Relaxed structures from a DFT study of these cases:
- bulk wurtzite Al0.67Sc0.33N; ordered alloy with zigzag chains of the rarer cation, stress-free
- bulk CsCl-type IrAl; stress-free
- a shorted capacitor of wurtzite Al0.67Sc0.33N (0001) between Al-ended IrAl(001) electrodes; 8 cation planes thick, ordered alloy with zigzag chains of the rarer cation, CsCl-type IrAl strained to fit the film, abrupt single-domain model

They can include metastable forms, forms that only their symmetry keeps from distorting, and reference structures, such as a clean host or a free molecule. Many lattices were held, and may come from another functional. Learned potentials proposed many of the starting structures, and made any amorphous part.

A periodic stack of film and electrode (88 Al, 30 Ir, 72 N and 24 Sc atoms), relaxed in r2SCAN+rVV10 with its third lattice vector free:
214
Lattice="5.6364 0 0 -2.8182 14.7152 0 -0.2009 -0.2042 32.2088" pbc="T T T"
N 2.874 8.043 1.74
N 2.875 11.575 1.739
N 3.003 1.834 1.804
N 0.185 3.067 1.804
N 0.067 6.617 1.786
N 0.069 13.001 1.786
N -0.18 9.808 1.904
N 2.724 4.937 2.007
N 2.726 14.68 2.007
Sc 1.906 9.809 2.311
Sc 1.986 0.07 2.386
Al 4.76 1.655 2.432
Al 1.941 3.246 2.432
Sc -0.834 4.831 2.384
Al 1.862 6.595 2.412
Al -0.974 8.111 2.364
Al -0.973 11.506 2.364
Al 1.864 13.024 2.413
N -1.035 8.019 4.249
N -1.033 11.598 4.249
N 4.657 1.768 4.305
N 1.838 3.133 4.305
N 1.786 6.701 4.278
N 1.788 12.918 4.279
N 2.013 9.809 4.447
N 2.054 0.016 4.5
N -0.766 4.885 4.498
Sc 5.592 -0.025 4.844
Sc 2.772 4.928 4.841
Sc -0.078 9.808 4.814
Al 2.877 1.693 4.937
Al 0.058 3.209 4.937
Al 0.015 6.591 4.906
Al 2.829 8.137 4.896
Al 2.83 11.482 4.895
Al 0.017 13.025 4.906
N 2.94 1.785 6.803
N 0.121 3.114 6.803
N 0.097 6.69 6.779
N 2.914 8.031 6.771
N 2.916 11.583 6.77
N 0.099 12.923 6.779
N -0.143 9.806 6.945
N 5.51 -0.012 6.971
N 2.691 4.911 6.968
Sc 1.966 -0.001 7.332
Sc -0.854 4.9 7.332
Sc 1.944 9.807 7.326
Al 4.716 1.673 7.423
Al 1.898 3.228 7.422
Al 1.877 6.588 7.407
Al -0.946 8.129 7.403
Al -0.944 11.483 7.401
Al 1.879 13.024 7.406
N 4.636 1.771 9.292
N 1.818 3.127 9.292
N 1.806 6.682 9.278
N -1.014 8.027 9.276
N -1.014 11.582 9.274
N 1.805 12.926 9.277
N 2.042 -0.002 9.465
N -0.777 4.899 9.464
N 2.031 9.804 9.458
Sc -0.047 -0.01 9.844
Sc -0.054 9.804 9.843
Al 2.854 1.679 9.91
Al 0.036 3.22 9.91
Sc 2.773 4.906 9.851
Al 0.028 6.582 9.9
Al 2.844 8.125 9.901
Al 2.844 11.483 9.899
Al 0.027 13.027 9.898
N 2.927 1.78 11.781
N 0.109 3.119 11.78
N 0.106 6.683 11.77
N 2.924 8.025 11.772
N 2.924 11.585 11.769
N 0.106 12.928 11.768
N 5.51 -0.002 11.981
N 2.694 4.902 11.99
N -0.129 9.804 11.976
Sc 1.972 -0.002 12.333
Sc -0.842 4.9 12.342
Sc 1.967 9.805 12.332
Al 4.7 1.687 12.416
Al 1.881 3.212 12.417
Al 1.878 6.59 12.407
Al -0.937 8.116 12.405
Al -0.937 11.494 12.4
Al 1.881 13.024 12.399
N 4.618 1.793 14.29
N 1.796 3.106 14.291
N 1.797 6.697 14.276
N -1.017 8.01 14.277
N -1.014 11.601 14.269
N 1.803 12.917 14.267
N 2.055 0 14.458
N -0.758 4.901 14.468
N 2.046 9.804 14.462
Sc -0.048 -0.005 14.789
Sc 2.774 4.903 14.784
Sc -0.059 9.807 14.794
Al 2.845 1.679 14.927
Al 0.027 3.222 14.939
Al 0.03 6.58 14.925
Al 2.847 8.122 14.904
Al 2.849 11.488 14.897
Al 0.033 13.036 14.903
N 2.908 1.777 16.814
N 0.089 3.12 16.831
N 0.103 6.687 16.811
N 2.916 8.034 16.784
N 2.921 11.574 16.774
N 0.108 12.942 16.78
N 5.51 -0.022 16.883
N 2.696 4.913 16.866
N -0.139 9.818 16.908
Sc 1.935 9.806 17.299
Sc 1.924 -0.006 17.357
Al 4.7 1.632 17.437
Al 1.899 3.264 17.429
Sc -0.909 4.909 17.394
Al 1.91 6.565 17.419
Al -0.949 8.148 17.43
Al -0.939 11.496 17.414
Al 1.898 13.032 17.414
Al 4.391 0.837 20.135
Al 1.605 3.657 20.135
Al 1.62 6.701 20.125
Al -1.273 6.75 20.113
Al -1.286 9.572 20.141
Al -1.252 12.487 20.097
Al 1.604 12.541 20.106
Al 1.584 0.832 20.207
Al 4.369 3.639 20.171
Al 1.623 9.586 20.228
Ir 0.176 5.189 21.647
Ir 2.995 5.177 21.726
Ir 0.176 11.069 21.728
Ir -2.641 14.036 21.717
Ir 0.183 14.016 21.705
Ir 2.996 2.243 21.84
Ir 0.176 2.257 21.817
Ir 0.179 8.126 21.763
Ir 2.995 8.118 21.828
Ir 2.996 11.09 21.79
Al 1.585 0.762 23.347
Al 4.406 0.758 23.347
Al 1.579 3.744 23.339
Al 4.412 3.739 23.344
Al -1.222 6.617 23.316
Al 1.574 6.613 23.313
Al -1.227 9.609 23.326
Al 1.577 9.61 23.33
Al -1.227 12.577 23.306
Al 1.579 12.577 23.308
Ir 0.172 8.112 24.899
Ir 2.992 8.11 24.91
Ir 0.171 11.092 24.897
Ir 2.992 11.097 24.908
Ir 0.18 2.248 24.969
Ir 2.998 2.247 24.968
Ir 0.176 5.173 24.958
Ir 2.999 5.17 24.957
Ir -2.639 14.036 24.954
Ir 0.173 14.031 24.952
Al -1.24 9.601 26.424
Al 1.579 9.603 26.397
Al 1.587 0.776 26.537
Al 4.412 0.766 26.527
Al 1.597 3.726 26.532
Al 4.406 3.714 26.541
Al -1.242 6.636 26.496
Al 1.588 6.621 26.465
Al -1.24 12.568 26.492
Al 1.588 12.584 26.46
Ir 0.198 8.12 28.001
Ir 2.951 8.128 28.016
Ir 0.198 11.086 27.999
Ir 2.952 11.076 28.017
Ir 3.014 2.232 28.134
Ir 0.196 2.256 28.137
Ir 0.181 5.203 28.144
Ir 0.181 14.002 28.134
Ir 2.995 5.188 28.229
Ir -2.641 14.016 28.225
Al -1.223 9.601 29.345
Al 4.434 0.949 29.646
Al 1.618 3.539 29.647
Al 1.541 6.632 29.603
Al -1.279 6.896 29.606
Al 1.599 9.604 29.606
Al -1.277 12.306 29.606
Al 1.54 12.575 29.598
Al 1.653 0.56 29.724
Al 4.469 3.928 29.728
N -1.311 7.551 31.428
N -1.309 11.658 31.43
N 4.534 1.427 31.508
N 1.715 3.063 31.509
N 1.519 6.507 31.47
N 1.52 12.702 31.466
N 1.862 0.008 31.632
N -0.957 4.483 31.635
N 1.805 9.605 31.566
Sc -0.316 9.604 31.928
Al 2.755 1.58 32.148
Al -0.063 2.911 32.149
Sc 2.649 4.823 32.079
Al -0.198 6.233 32.125
Al 2.591 7.916 32.065
Al 2.591 11.293 32.063
Al -0.195 12.975 32.125
Sc -2.985 14.383 32.08
